Relaxed structures: bilayer ThTe3

The layers stand free in vacuum.

One layer alone (6 Te and 2 Th atoms), relaxed in r2SCAN+rVV10:
8
Lattice="4.4113 0 0 0 6.2269 0 0 0 32.4" pbc="T T F"
Te 3.308 1.855 17.894
Te 3.308 4.615 17.891
Th 1.103 3.237 19.756
Te 1.103 0.123 20.753
Te 3.308 3.236 22.072
Th 3.308 0.122 23.068
Te 1.103 1.505 24.928
Te 1.103 4.973 24.936
